Relaxed structures: bilayer CdC4N2H4Cl2

The layers stand free in vacuum.

One layer alone (4 C, 1 Cd, 2 Cl, 4 H and 2 N atoms), relaxed in r2SCAN+rVV10:
13
Lattice="3.7225 0 0 0 7.5481 0 0 0 25.92" pbc="T T F"
H 3.606 1.275 13.885
H 3.606 6.273 13.885
Cl 2.244 3.774 14.057
C 0.11 0.694 14.772
C 0.11 6.854 14.772
N 0.385 1.378 15.884
Cd 0.386 3.774 15.883
N 0.385 6.17 15.884
C 0.66 0.694 16.995
C 0.66 6.854 16.995
Cl 2.249 3.774 17.71
H 0.886 1.275 17.883
H 0.886 6.274 17.883
